Relaxed point defects in BeZn4S5 (I-4)

Each is one defect in a periodic cell, named by the atoms that it adds and removes. Nearby atoms may have rearranged, and its site needn't be the most stable one. Unless it was free, the lattice is the bulk crystal's, which may come from another functional.

One S vacancy (Be5S24Zn20, charge +2), relaxed in r2SCAN:
49
Lattice="0 8.3431 -5.2895 8.3431 0 -5.2895 -4.1716 -4.1716 -7.9342" pbc="T T T"
Zn 1.703 3.279 -15.866
S 0.754 1.556 -14.655
S 4.177 0.003 -14.58
S 2.579 4.953 -14.432
Zn 2.476 0.831 -13.292
Be 4.173 4.176 -13.271
Zn -0.85 2.457 -13.223
Be -4.122 4.164 -13.231
S 3.375 2.611 -12.056
S 4.985 -2.596 -12.026
S 4.909 5.745 -12.005
S 0.004 4.167 -11.91
S 1.583 -0.732 -11.8
S -1.555 0.765 -11.794
Zn 3.131 -2.072 -10.877
Zn 5.221 2.082 -10.88
Be -0.02 -0.025 -10.568
Zn -3.316 1.702 -10.602
Zn 1.716 3.365 -10.595
Zn -1.7 4.98 -10.579
Zn 6.652 5.042 -10.546
Zn 3.341 6.668 -10.537
S -0.774 -1.574 -9.367
S 0.785 1.58 -9.397
S 7.589 6.794 -9.362
S -2.607 3.398 -9.16
S 2.612 4.944 -9.165
S 5.749 3.399 -9.135
Zn -2.481 -0.833 -7.989
Zn -0.855 2.469 -7.965
Zn 7.532 2.46 -7.952
Zn 0.803 -2.455 -7.934
Be 4.152 4.184 -7.95
Zn 0.876 5.851 -7.932
Zn 2.09 1.04 -7.653
Zn 6.245 -1.034 -7.629
S 3.421 2.593 -6.726
S -0.011 4.159 -6.613
S 1.557 -0.796 -6.476
S -1.572 0.736 -6.508
S 6.79 0.814 -6.475
S 1.578 7.56 -6.523
Zn 4.99 1.706 -5.268
Zn 1.71 3.347 -5.268
Be 0.001 0.003 -5.246
S -0.784 -1.585 -4.078
S 0.779 1.57 -4.077
S 4.187 0.013 -3.948
Zn 2.464 0.837 -2.643

One S vacancy (Be5S24Zn20, charge -2), loosely relaxed in r2SCAN:
49
Lattice="0 8.3431 -5.2895 8.3431 0 -5.2895 -4.1716 -4.1716 -7.9342" pbc="T T T"
Zn 1.704 3.312 -15.865
S 0.759 1.551 -14.628
S 4.183 0.028 -14.528
S 2.591 4.843 -14.391
Zn 2.479 0.879 -13.153
Zn -0.857 2.459 -13.213
Be 4.168 -4.06 -13.128
Be 4.169 4.138 -13.144
S 4.956 5.881 -12.156
S -1.626 0.717 -11.862
S 3.521 2.51 -11.864
S -0.03 4.154 -11.864
S 4.846 -2.48 -11.841
S 1.484 -0.775 -11.844
Zn 6.597 5.108 -10.702
Be -0.044 0.013 -10.62
Zn -3.334 1.702 -10.594
Zn 1.75 3.286 -10.59
Zn 3.365 6.62 -10.627
Zn -1.748 5.064 -10.543
Zn 3.134 -1.348 -10.135
Zn 5.23 1.297 -10.032
S 0.742 1.561 -9.404
S 7.578 6.799 -9.374
S -0.779 -1.578 -9.349
S 5.771 3.511 -9.199
S 2.619 4.955 -9.155
S -2.612 3.388 -9.144
Zn 2.637 0.334 -8.469
Zn 5.773 -0.356 -8.351
Zn -0.841 2.435 -7.954
Zn 0.86 -2.494 -7.909
Zn -2.476 -0.861 -7.879
Zn 7.467 2.509 -7.936
Be 4.183 4.123 -7.943
Zn 0.857 5.91 -7.937
S 3.391 2.443 -6.899
S 0.008 4.174 -6.654
S 1.608 -0.781 -6.528
S -1.533 0.761 -6.514
S 6.815 0.813 -6.469
S 1.564 7.621 -6.47
Zn 4.987 1.72 -5.358
Zn 1.755 3.226 -5.429
Be 0.043 -0.033 -5.332
S -0.727 -1.558 -4.076
S 0.765 1.58 -4.087
S 4.172 0.001 -3.971
Zn 2.462 0.854 -2.654

One S vacancy (Be5S24Zn20, charge +1, atomic moments summing to 0.4 μB), loosely relaxed in r2SCAN:
49
Lattice="0 8.3431 -5.2895 8.3431 0 -5.2895 -4.1716 -4.1716 -7.9342" pbc="T T T"
Zn 1.707 3.324 -15.861
S 0.766 1.563 -14.655
S 4.172 0.011 -14.566
S 2.618 4.963 -14.434
Zn 2.471 0.845 -13.251
Zn -0.85 2.462 -13.229
Be 4.185 4.168 -13.238
S 4.951 -2.582 -12.016
S 3.399 2.594 -12.017
S 4.918 5.765 -12.025
S 0.002 4.168 -11.909
S 1.595 -0.745 -11.779
S -1.555 0.759 -11.807
Zn 3.293 -1.785 -10.645
Be -0.003 -0.007 -10.572
Zn -3.319 1.704 -10.601
Zn 5.049 1.767 -10.642
Zn 1.712 3.34 -10.592
Zn -1.712 4.999 -10.593
Zn 6.63 5.029 -10.589
Zn 3.336 6.647 -10.55
S -0.76 -1.574 -9.369
S 0.791 1.572 -9.369
S 7.568 6.781 -9.362
S -2.595 3.397 -9.157
S 5.739 3.383 -9.159
S 2.601 4.937 -9.153
Zn -2.471 -0.84 -7.977
Zn 0.837 -2.464 -7.941
Zn 5.956 -0.886 -7.881
Zn 2.367 0.913 -7.852
Zn -0.851 2.461 -7.925
Zn 7.517 2.463 -7.942
Be 4.17 4.17 -7.945
Zn 0.849 5.886 -7.939
S 3.43 2.586 -6.717
S 0.001 4.173 -6.622
S 1.589 -0.776 -6.515
S -1.588 0.74 -6.496
S 6.766 0.775 -6.521
S 1.565 7.578 -6.51
Be 0.008 -0.001 -5.289
Zn 5.033 1.706 -5.267
Zn 1.706 3.318 -5.285
Be 0.003 8.339 -5.291
S -0.798 -1.565 -4.089
S 0.77 1.559 -4.076
S 4.182 0.012 -3.96
Zn 2.466 0.84 -2.644

One S vacancy (Be5S24Zn20, charge -1, atomic moments summing to 0.6 μB), loosely relaxed in r2SCAN:
49
Lattice="0 8.3431 -5.2895 8.3431 0 -5.2895 -4.1716 -4.1716 -7.9342" pbc="T T T"
Zn 1.712 3.329 -15.869
S 0.773 1.559 -14.634
S 4.178 0.019 -14.538
S 2.615 4.9 -14.401
Be 4.135 -4.1 -13.169
Zn 2.483 0.877 -13.167
Zn -0.859 2.46 -13.223
Be 4.19 4.147 -13.158
S 4.958 5.876 -12.141
S 4.835 -2.495 -11.881
S 3.501 2.525 -11.875
S -0.029 4.156 -11.872
S 1.545 -0.771 -11.79
S -1.591 0.728 -11.839
Zn 6.602 5.068 -10.684
Be -0.019 0.005 -10.591
Zn -3.329 1.702 -10.597
Zn 1.726 3.303 -10.579
Zn -1.756 5.048 -10.568
Zn 3.358 6.627 -10.612
Zn 3.248 -1.384 -10.213
Zn 5.073 1.347 -10.158
S 0.794 1.539 -9.368
S 7.564 6.776 -9.377
S -0.775 -1.586 -9.348
S 5.749 3.446 -9.196
S -2.59 3.38 -9.141
S 2.601 4.963 -9.148
Zn 2.72 0.482 -8.356
Zn 5.688 -0.492 -8.304
Zn 0.854 -2.494 -7.908
Zn -2.472 -0.862 -7.894
Zn -0.829 2.422 -7.923
Zn 7.485 2.503 -7.947
Be 4.18 4.135 -7.94
Zn 0.829 5.926 -7.935
S 3.41 2.461 -6.861
S 1.627 -0.765 -6.557
S 0.015 4.172 -6.645
S -1.578 0.754 -6.474
S 6.767 0.786 -6.535
S 1.552 7.62 -6.472
Zn 1.762 3.256 -5.396
Be 0.038 -0.017 -5.337
Zn 5.02 1.723 -5.324
S -0.777 -1.539 -4.093
S 0.77 1.583 -4.099
S 4.176 0.011 -3.968
Zn 2.457 0.85 -2.656

One S vacancy (Be5S24Zn20, charge -3, atomic moments summing to 0.5 μB), loosely relaxed in r2SCAN:
49
Lattice="0 8.3431 -5.2895 8.3431 0 -5.2895 -4.1716 -4.1716 -7.9342" pbc="T T T"
Zn 1.719 3.339 -15.875
S 0.755 1.567 -14.658
S 4.186 0.022 -14.541
S 2.63 4.923 -14.474
Zn 2.473 0.894 -13.183
Zn -0.851 2.464 -13.22
Be 4.149 4.167 -13.186
Be 4.202 -4.084 -13.141
S 4.947 5.831 -12.101
S 4.908 -2.525 -11.909
S 1.465 -0.749 -11.88
S 3.479 2.563 -11.946
S 0.003 4.157 -11.888
S -1.613 0.749 -11.833
Be -0.01 0.032 -10.61
Zn -3.329 1.719 -10.578
Zn 1.754 3.267 -10.583
Zn 6.556 5.034 -10.64
Zn -1.716 5.072 -10.564
Zn 3.337 6.606 -10.619
Zn 3.24 -1.118 -10.235
Zn 5.081 1.083 -10.152
S -0.756 -1.58 -9.374
S 0.809 1.535 -9.378
S 7.581 6.777 -9.377
S 5.726 3.415 -9.195
S -2.589 3.401 -9.149
S 2.595 4.95 -9.139
Zn 2.888 0.299 -8.283
Zn 5.545 -0.3 -8.198
Zn -0.802 2.415 -7.977
Zn 0.806 5.908 -7.95
Zn 0.91 -2.48 -7.942
Zn -2.449 -0.866 -7.897
Zn 7.454 2.489 -7.941
Be 4.176 4.12 -7.947
S 3.374 2.502 -6.837
S -0.015 4.17 -6.634
S 1.558 -0.814 -6.467
S -1.506 0.752 -6.542
S 1.574 7.602 -6.496
S 6.843 0.828 -6.43
Zn 4.991 1.72 -5.357
Zn 1.74 3.273 -5.387
Be -0.003 -0.064 -5.294
S 0.759 1.581 -4.087
S -0.821 -1.541 -4.019
S 4.168 -0.001 -3.982
Zn 2.464 0.857 -2.666

One Zn vacancy (Be5S25Zn19, charge -2), loosely relaxed in r2SCAN:
49
Lattice="0 8.3431 -5.2895 8.3431 0 -5.2895 -4.1716 -4.1716 -7.9342" pbc="T T T"
Zn 1.706 3.33 -15.868
S 0.759 1.574 -14.648
S 4.247 -0.033 -14.509
S 2.585 4.938 -14.43
Zn 2.536 0.797 -13.304
Be 4.178 -4.147 -13.168
Zn -0.864 2.475 -13.227
Be 4.163 4.148 -13.233
S 4.927 -2.583 -12.061
S 3.403 2.584 -12.012
S 4.938 5.73 -12.004
S 0.002 4.179 -11.908
S 1.572 -0.752 -11.821
S -1.57 0.781 -11.805
Zn -1.796 5.032 -10.654
Zn 3.36 -1.761 -10.648
Be -0.005 -0.052 -10.563
Zn 5.095 1.673 -10.62
Zn 1.711 3.321 -10.593
Zn 6.639 5 -10.57
Zn 3.319 6.647 -10.589
Zn -3.368 1.649 -10.528
S 0.774 1.583 -9.371
S 7.562 6.755 -9.356
S -0.788 -1.506 -9.343
S 4.16 -0.012 -9.277
S 2.596 4.951 -9.151
S -2.598 3.402 -9.149
S 5.726 3.4 -9.147
Zn 0.774 -2.416 -7.986
Zn 5.878 -0.842 -7.946
Zn 2.458 0.84 -7.948
Zn -0.89 2.381 -7.893
Zn 7.515 2.533 -7.88
Be 4.168 4.173 -7.932
Zn 0.833 5.899 -7.93
S 3.393 2.605 -6.709
S -0.002 4.165 -6.632
S 1.569 -0.757 -6.501
S -1.568 0.72 -6.509
S 6.768 0.755 -6.515
S 1.566 7.593 -6.519
Be -0.046 0.049 -5.298
Zn 5.038 1.711 -5.288
Zn 1.69 3.325 -5.269
S -0.784 -1.58 -4.081
S 4.16 0.01 -3.965
S 0.766 1.58 -4.043
Zn 2.495 0.95 -2.584

One Zn vacancy (Be5S25Zn19, charge -1, atomic moments summing to 0.7 μB), loosely relaxed in r2SCAN:
49
Lattice="0 8.3431 -5.2895 8.3431 0 -5.2895 -4.1716 -4.1716 -7.9342" pbc="T T T"
Be 4.18 4.189 -18.466
Zn 1.706 3.325 -15.869
S 0.79 1.559 -14.638
S 4.219 -0.054 -14.535
S 2.563 4.941 -14.427
Zn 2.533 0.798 -13.237
Zn -0.856 2.481 -13.232
Be 4.155 4.161 -13.225
S 4.915 -2.574 -12.06
S 3.41 2.587 -12.004
S 4.941 5.737 -12.003
S -0.006 4.191 -11.912
S 1.565 -0.767 -11.8
S -1.572 0.781 -11.818
Zn 3.351 -1.766 -10.63
Be -0.01 -0.012 -10.571
Zn 5.094 1.651 -10.619
Zn 1.708 3.334 -10.592
Zn 6.633 5.002 -10.571
Zn -1.779 5.061 -10.64
Zn 3.32 6.644 -10.588
Zn -3.319 1.661 -10.527
S -0.782 -1.517 -9.379
S 0.777 1.592 -9.373
S 4.155 -0.016 -9.278
S 7.574 6.745 -9.338
S -2.605 3.423 -9.154
S 5.739 3.385 -9.148
S 2.607 4.95 -9.149
Zn 0.785 -2.398 -7.945
Zn 5.873 -0.842 -7.948
Zn 2.46 0.843 -7.947
Zn -0.877 2.405 -7.9
Zn 7.503 2.475 -7.898
Be 4.176 4.164 -7.928
Zn 0.836 5.891 -7.935
S 3.399 2.6 -6.712
S -0.006 4.172 -6.626
S 1.573 -0.745 -6.494
S -1.567 0.718 -6.539
S 6.76 0.744 -6.501
S 1.571 7.587 -6.523
Be -0.049 0.044 -5.308
Zn 5.029 1.709 -5.285
Zn 1.694 3.327 -5.287
S -0.782 -1.571 -4.078
S 0.756 1.585 -4.067
S 4.157 0.01 -3.955
Zn 2.458 0.927 -2.616

One Be vacancy (Be4S25Zn20, charge -2), relaxed in r2SCAN:
49
Lattice="0 8.3431 -5.2895 8.3431 0 -5.2895 -4.1716 -4.1716 -7.9342" pbc="T T T"
Zn 1.743 3.255 -15.921
S 0.774 1.541 -14.642
S 4.205 -0.022 -14.537
S 2.587 4.922 -14.46
Zn -0.885 2.469 -13.276
Zn 2.473 0.789 -13.249
Be 4.166 4.173 -13.239
S 4.966 -2.573 -11.975
S 3.398 2.578 -12.032
S 4.944 5.741 -12.026
S -0.001 4.167 -11.899
S 1.55 -0.786 -11.8
S -1.573 0.774 -11.789
Zn 3.375 -1.728 -10.62
Be -0.012 -0.012 -10.583
Zn -3.392 1.707 -10.595
Zn 5.014 1.705 -10.573
Zn 1.711 3.327 -10.6
Zn -1.74 5.082 -10.586
Zn 3.351 6.642 -10.583
Zn 6.651 5.065 -10.537
S -0.765 -1.569 -9.358
S 0.763 1.579 -9.368
S 4.138 0.009 -9.268
S 7.575 6.743 -9.345
S -2.598 3.409 -9.152
S 5.736 3.402 -9.168
S 2.612 4.933 -9.176
Zn 0.85 -2.473 -7.944
Zn -2.469 -0.886 -7.871
Zn 5.884 -0.762 -7.909
Zn 2.451 0.854 -7.937
Zn 7.464 2.426 -7.902
Zn -0.853 2.489 -7.929
Be 4.174 4.163 -7.948
Zn 0.904 5.94 -7.904
S 3.362 2.622 -6.728
S -0.006 4.193 -6.631
S 1.571 -0.764 -6.504
S -1.554 0.793 -6.498
S 6.747 0.793 -6.527
S 1.613 7.574 -6.527
Zn 5.04 1.695 -5.368
Be 0.004 0.013 -5.263
Zn 1.686 3.35 -5.288
S 0.779 1.591 -4.07
S -0.757 -1.548 -4.047
S 4.185 0.016 -3.987
Zn 2.472 0.788 -2.626

One Be vacancy (Be4S25Zn20, charge -1, atomic moments summing to 0.7 μB), loosely relaxed in r2SCAN:
49
Lattice="0 8.3431 -5.2895 8.3431 0 -5.2895 -4.1716 -4.1716 -7.9342" pbc="T T T"
Zn 1.745 3.252 -15.906
S 0.759 1.552 -14.628
S 4.184 -0.005 -14.544
S 2.589 4.92 -14.463
Zn 2.467 0.807 -13.23
Zn -0.866 2.484 -13.225
Be 4.164 4.168 -13.239
S 4.952 -2.582 -12.018
S 3.399 2.585 -12.02
S 4.941 5.727 -12.014
S 0 4.189 -11.89
S 1.562 -0.783 -11.793
S -1.579 0.778 -11.789
Zn 3.383 -1.744 -10.615
Be -0.01 -0.005 -10.575
Zn -3.382 1.728 -10.588
Zn 5.015 1.702 -10.575
Zn 1.709 3.33 -10.593
Zn -1.756 5.09 -10.603
Zn 3.338 6.634 -10.586
Zn 6.647 5.052 -10.544
S -0.769 -1.562 -9.36
S 0.767 1.582 -9.367
S 7.565 6.744 -9.361
S 4.143 0.002 -9.269
S -2.597 3.419 -9.16
S 5.734 3.398 -9.154
S 2.613 4.934 -9.159
Zn 0.853 -2.467 -7.949
Zn -2.47 -0.87 -7.88
Zn 5.873 -0.824 -7.942
Zn 2.451 0.85 -7.938
Zn 7.478 2.44 -7.912
Zn -0.852 2.49 -7.935
Be 4.172 4.161 -7.926
Zn 0.882 5.93 -7.912
S 3.392 2.6 -6.714
S 6.723 0.771 -6.565
S 0.003 4.189 -6.628
S 1.573 -0.764 -6.508
S -1.557 0.795 -6.503
S 1.637 7.576 -6.55
Be 0.006 0.015 -5.272
Zn 5.044 1.69 -5.315
Zn 1.698 3.349 -5.291
S -0.753 -1.555 -4.063
S 0.777 1.596 -4.074
S 4.186 -0.001 -3.977
Zn 2.475 0.822 -2.641

One interstitial S atom (Be5S26Zn20, charge -2), loosely relaxed in r2SCAN:
51
Lattice="0 8.3431 -5.2895 8.3431 0 -5.2895 -4.1716 -4.1716 -7.9342" pbc="T T T"
Zn 1.715 3.339 -15.886
S 0.787 1.569 -14.683
S 2.592 4.923 -14.421
S 4.18 -0.015 -14.181
Be 4.154 -4.034 -13.256
Zn -0.777 2.471 -13.214
Be 4.156 4.148 -13.222
Zn 2.399 0.85 -13.143
S 5.006 -2.586 -11.97
S 3.345 2.631 -11.991
S 4.975 5.722 -12.032
S 0.031 4.199 -11.887
S -1.29 0.834 -11.751
S 1.608 -0.835 -11.746
Zn 3.366 -1.766 -10.57
Be 0.108 -0.008 -10.554
Zn -3.37 1.608 -10.617
Zn 4.968 1.668 -10.611
Zn -1.722 4.919 -10.555
Zn 6.698 4.999 -10.61
Zn 3.386 6.642 -10.614
Zn 1.713 3.37 -10.525
S 7.504 7.067 -9.447
S -0.762 -1.57 -9.346
S 4.159 -0.036 -9.262
S 0.868 1.547 -9.349
S -2.685 3.324 -9.195
S 2.585 5.036 -9.17
S 5.411 3.321 -9.14
Zn -0.866 2.416 -8.068
Zn 7.465 2.548 -7.96
Zn 0.839 6.001 -8.017
Zn 0.852 -2.456 -7.948
Zn 5.888 -0.832 -7.943
Zn 2.514 0.87 -7.891
Be 4.043 4.154 -7.916
Zn -2.379 -0.818 -7.81
S -0.013 4.189 -7.013
S 6.755 0.838 -6.577
S 3.329 2.627 -6.623
S 1.614 -0.801 -6.544
S -1.502 0.829 -6.47
S 1.588 7.574 -6.461
Be 0.041 -0.087 -5.304
Zn 5.022 1.728 -5.298
Zn 1.578 3.315 -5.261
S -0.843 -1.597 -4.134
S 0.837 1.273 -4.056
S 4.187 0.013 -3.981
S -0.052 4.163 -3.978
Zn 2.497 0.799 -2.617

One interstitial S atom (Be5S26Zn20, charge -1, atomic moments summing to 0.7 μB), relaxed in r2SCAN:
51
Lattice="0 8.3431 -5.2895 8.3431 0 -5.2895 -4.1716 -4.1716 -7.9342" pbc="T T T"
Zn 1.705 3.36 -15.877
S 0.78 1.57 -14.703
S 4.188 -0.007 -14.379
S 2.601 4.93 -14.42
Be 4.164 -4.035 -13.264
Zn 2.419 0.843 -13.221
Zn -0.768 2.489 -13.23
Be 4.162 4.152 -13.22
S 4.995 -2.555 -12.009
S 3.358 2.599 -12.028
S 4.939 5.733 -12.005
S 0.027 4.2 -11.894
S 1.637 -0.808 -11.776
S -1.279 0.84 -11.759
Zn -3.284 1.723 -10.671
Zn 3.37 -1.759 -10.568
Zn 4.946 1.656 -10.611
Zn 1.717 3.344 -10.558
Zn -1.725 4.957 -10.584
Zn 3.328 6.633 -10.585
Be 0.135 0.01 -10.549
Zn 6.596 5.07 -10.519
S -0.746 -1.569 -9.378
S 7.526 7.068 -9.417
S 0.844 1.576 -9.32
S 4.163 -0.039 -9.248
S 5.414 3.332 -9.157
S -2.631 3.37 -9.167
S 2.539 4.996 -9.148
Zn 7.407 2.457 -8.052
Zn 0.85 -2.459 -7.954
Zn -0.863 2.429 -7.977
Zn 5.885 -0.855 -7.936
Zn -2.388 -0.816 -7.902
Zn 2.505 0.855 -7.892
Be 4.032 4.154 -7.914
Zn 0.815 5.959 -7.946
S -0.018 4.177 -6.793
S 6.755 0.817 -6.574
S 3.351 2.609 -6.636
S 1.589 -0.803 -6.541
S -1.544 0.789 -6.475
S 1.589 7.575 -6.462
Be 0.023 -0.107 -5.301
Zn 5.034 1.721 -5.294
Zn 1.709 3.269 -5.158
S -0.826 -1.62 -4.101
S 0.824 1.284 -4.06
S 4.183 0.005 -3.989
S -0.036 4.18 -3.973
Zn 2.504 0.789 -2.621

One interstitial Zn atom (Be5S25Zn21, charge +2), loosely relaxed in r2SCAN:
51
Lattice="0 8.3431 -5.2895 8.3431 0 -5.2895 -4.1716 -4.1716 -7.9342" pbc="T T T"
Zn 1.705 3.339 -15.858
S 0.766 1.587 -14.64
S 4.174 0.055 -14.527
S 2.591 4.943 -14.439
Be 4.184 -4.151 -13.193
Zn 2.433 0.847 -13.205
Zn -0.835 2.475 -13.196
Be 4.157 4.189 -13.232
S 4.936 -2.577 -11.989
S 3.375 2.625 -12.033
S 4.924 5.762 -12.019
S 0.001 4.189 -11.898
S 1.568 -0.765 -11.788
S -1.549 0.793 -11.76
Zn 3.307 -1.713 -10.568
Be 0.023 0.006 -10.571
Zn -3.307 1.733 -10.572
Zn 4.832 1.658 -10.589
Zn 1.699 3.343 -10.595
Zn -1.707 5.022 -10.598
Zn 6.597 5.222 -10.59
Zn 3.337 6.646 -10.564
S 0.811 1.575 -9.375
S -0.742 -1.541 -9.326
S 7.6 6.814 -9.326
S 4.165 -0.017 -9.237
S -2.615 3.44 -9.158
S 5.779 3.409 -9.169
S 2.619 4.935 -9.152
Zn -0.844 2.477 -8.102
Zn -2.515 -0.925 -8.005
Zn 0.926 5.994 -8.013
Zn 0.878 -2.453 -7.903
Zn 5.886 -0.837 -7.937
Zn 2.465 0.846 -7.927
Be 4.108 4.229 -7.857
Zn 7.506 2.459 -7.742
S 3.449 2.592 -6.731
S 0.029 4.183 -6.612
S 1.597 -0.755 -6.49
S 6.769 0.735 -6.47
S -1.568 0.774 -6.516
S 1.572 7.579 -6.481
Be 0.041 -0.083 -5.283
Zn 5.034 1.711 -5.258
Zn 1.88 3.373 -5.273
Zn -0.882 2.576 -5.24
S -0.775 -1.575 -4.065
S 4.168 0.011 -3.957
S 0.806 1.571 -4.039
Zn 2.596 0.812 -2.515

One interstitial Zn atom (Be5S25Zn21, charge +1, atomic moments summing to 0.6 μB), relaxed in r2SCAN:
51
Lattice="0 8.3431 -5.2895 8.3431 0 -5.2895 -4.1716 -4.1716 -7.9342" pbc="T T T"
Be 4.174 4.175 -18.492
Zn 1.719 3.325 -15.851
S 0.749 1.617 -14.598
S 4.171 0.023 -14.537
S 2.607 4.941 -14.436
Zn 2.448 0.852 -13.212
Zn -0.84 2.503 -13.169
Be 4.171 4.182 -13.223
S 4.93 -2.607 -11.995
S 3.395 2.618 -12.018
S 4.945 5.751 -12.015
S 0.016 4.207 -11.875
S 1.578 -0.764 -11.794
S -1.552 0.793 -11.759
Zn 3.321 -1.71 -10.572
Be 0.028 0.008 -10.575
Zn -3.308 1.72 -10.556
Zn 4.923 1.707 -10.57
Zn 1.722 3.356 -10.575
Zn -1.707 5.027 -10.584
Zn 6.59 5.114 -10.551
Zn 3.35 6.641 -10.577
S -0.712 -1.571 -9.371
S 0.816 1.58 -9.371
S 4.174 0.002 -9.252
S 7.595 6.781 -9.334
S 2.604 4.975 -9.151
S -2.6 3.427 -9.146
S 5.624 3.478 -9.043
Zn -2.483 -0.967 -8.031
Zn -0.826 2.474 -8.039
Zn 0.91 6.012 -8.004
Zn 0.878 -2.453 -7.913
Zn 5.882 -0.834 -7.937
Zn 2.479 0.857 -7.922
Zn 7.461 2.479 -7.834
Be 4.064 4.258 -7.817
S 3.399 2.609 -6.689
S 0.063 4.254 -6.669
S -1.579 0.683 -6.587
S 1.606 -0.76 -6.501
S 6.773 0.752 -6.491
S 1.588 7.603 -6.477
Be 0.029 -0.074 -5.307
Zn 5.031 1.722 -5.281
Zn -0.92 2.578 -5.252
Zn 1.797 3.369 -5.255
S -0.785 -1.555 -4.078
S 4.215 -0.004 -3.979
S 0.84 1.528 -4.023
Zn 2.601 0.799 -2.58

One interstitial Be atom (Be6S25Zn20, charge +2), loosely relaxed in r2SCAN:
51
Lattice="0 8.3431 -5.2895 8.3431 0 -5.2895 -4.1716 -4.1716 -7.9342" pbc="T T T"
Be 4.181 4.173 -18.435
Zn 1.722 3.331 -15.873
S 0.761 1.58 -14.672
S 4.193 0.039 -14.529
S 2.591 4.934 -14.446
Zn 2.455 0.858 -13.232
Zn -0.741 2.414 -13.169
Be 4.14 4.159 -13.219
S 4.936 -2.582 -11.994
S 3.38 2.597 -12.016
S 4.92 5.711 -11.99
S -0.01 4.19 -11.911
S 1.568 -0.761 -11.814
S -1.578 0.77 -11.788
Zn 3.298 -1.71 -10.572
Be 0.015 0.013 -10.578
Zn -3.309 1.737 -10.555
Zn 5.004 1.726 -10.598
Zn 1.708 3.319 -10.584
Zn -1.763 4.908 -10.623
Zn 6.629 5.041 -10.576
Zn 3.309 6.624 -10.585
S -0.753 -1.538 -9.354
S 0.765 1.582 -9.373
S 7.596 6.771 -9.354
S 4.137 0.027 -9.286
S 5.721 3.426 -9.17
S 2.617 4.929 -9.163
S -2.599 3.415 -9.114
Zn 0.859 -2.45 -7.948
Zn 5.71 -0.903 -7.945
Zn -2.458 -0.843 -7.932
Zn 2.432 0.843 -7.945
Zn -0.858 2.41 -7.941
Zn 7.439 2.632 -7.919
Be 4.169 4.171 -7.938
Zn 0.897 5.698 -7.91
S 3.4 2.591 -6.732
S 6.837 0.726 -6.587
S -0.025 4.104 -6.577
S 1.523 7.612 -6.594
S 1.573 -0.767 -6.505
S -1.586 0.751 -6.494
Be -0.004 -0.011 -5.363
Zn 4.946 1.767 -5.26
Zn 1.765 3.404 -5.336
S -0.733 -1.524 -3.984
S 4.214 -0.008 -4.019
S 0.728 1.51 -3.991
Be 0.012 -0.003 -2.652
Zn 2.641 0.903 -2.662

S in place of one Zn atom (Be5S26Zn19, charge +2), loosely relaxed in r2SCAN:
50
Lattice="0 8.3431 -5.2895 8.3431 0 -5.2895 -4.1716 -4.1716 -7.9342" pbc="T T T"
Zn 1.706 3.318 -15.863
S 0.826 1.544 -14.64
S 4.324 -0.099 -14.488
S 2.57 4.932 -14.432
Zn -0.814 2.475 -13.258
Be 4.157 4.19 -13.212
Zn 2.382 0.884 -13.088
S 3.418 2.605 -11.997
S 4.939 5.734 -11.998
S 4.827 -2.72 -11.947
S -0.009 4.174 -11.909
S 1.524 -0.801 -11.771
S -1.563 0.776 -11.836
Zn -3.216 1.817 -10.656
Be -0.004 0.11 -10.62
Zn 1.723 3.373 -10.572
Zn -1.687 5.034 -10.571
Zn 6.629 4.992 -10.594
Zn 3.323 6.625 -10.582
Be 8.301 8.247 -10.599
Zn 3.266 -1.694 -10.525
Zn 5.015 1.744 -10.54
S -0.811 -1.567 -9.426
S 0.787 1.597 -9.38
S 4.193 0 -9.278
S 7.562 6.719 -9.329
S -2.612 3.43 -9.149
S 5.787 3.409 -9.1
S 2.628 4.951 -9.135
S -2.483 -0.873 -8.038
Zn 2.482 0.853 -7.956
Zn 7.456 2.282 -7.991
Zn -0.794 2.561 -7.992
Zn 0.859 5.89 -7.957
Zn 0.881 -2.462 -7.866
Zn 5.879 -0.876 -7.937
Be 4.182 4.153 -7.914
S 3.405 2.594 -6.72
S 0.015 4.208 -6.623
S 1.584 -0.745 -6.52
S 6.75 0.727 -6.476
S -1.501 0.937 -6.477
S 1.57 7.568 -6.501
Be 0.029 -0.021 -5.301
Zn 4.976 1.682 -5.296
Zn 1.714 3.335 -5.337
S -0.77 -1.554 -4.091
S 0.772 1.582 -4.111
S 4.172 -0.01 -3.952
Zn 2.406 0.742 -2.715

S in place of one Zn atom (Be5S26Zn19, charge +1, atomic moments summing to 0.7 μB), loosely relaxed in r2SCAN:
50
Lattice="0 8.3431 -5.2895 8.3431 0 -5.2895 -4.1716 -4.1716 -7.9342" pbc="T T T"
Zn 1.709 3.324 -15.867
S 4.24 -0.055 -14.642
S 0.828 1.548 -14.643
S 2.539 4.929 -14.401
Zn -0.807 2.488 -13.263
Be 4.152 4.177 -13.207
Zn 2.451 0.873 -13.146
S 3.41 2.599 -11.994
S 4.941 5.727 -11.995
S -0.013 4.182 -11.894
S 4.808 -2.733 -11.849
S 1.573 -0.772 -11.789
S -1.546 0.802 -11.838
Be 0.039 0.127 -10.644
Zn 5.023 1.698 -10.569
Zn -3.233 1.815 -10.644
Zn 1.725 3.373 -10.565
Zn 6.632 4.979 -10.586
Zn 3.329 6.627 -10.584
Zn 3.279 -1.693 -10.488
Zn -1.699 5.033 -10.548
Be 8.322 8.293 -10.541
S -0.739 -1.54 -9.512
S 0.78 1.614 -9.362
S 7.558 6.718 -9.339
S 4.183 0.007 -9.236
S -2.608 3.412 -9.121
S 5.741 3.398 -9.131
S 2.624 4.962 -9.128
S -2.566 -1.059 -8.317
Zn 7.447 2.338 -8.014
Zn 0.839 -2.442 -7.861
Zn 5.887 -0.867 -7.919
Zn 2.467 0.856 -7.938
Zn -0.844 2.48 -7.914
Be 4.178 4.155 -7.915
Zn 0.853 5.894 -7.935
S 3.405 2.601 -6.704
S 0.015 4.194 -6.618
S 1.576 -0.746 -6.502
S 6.781 0.748 -6.483
S 1.579 7.589 -6.491
S -1.508 0.874 -6.419
Be 0.009 0.008 -5.279
Zn 5.019 1.708 -5.299
Zn 1.708 3.341 -5.307
S -0.765 -1.556 -4.063
S 0.796 1.582 -4.08
S 4.191 -0.003 -3.976
Zn 2.448 0.764 -2.703
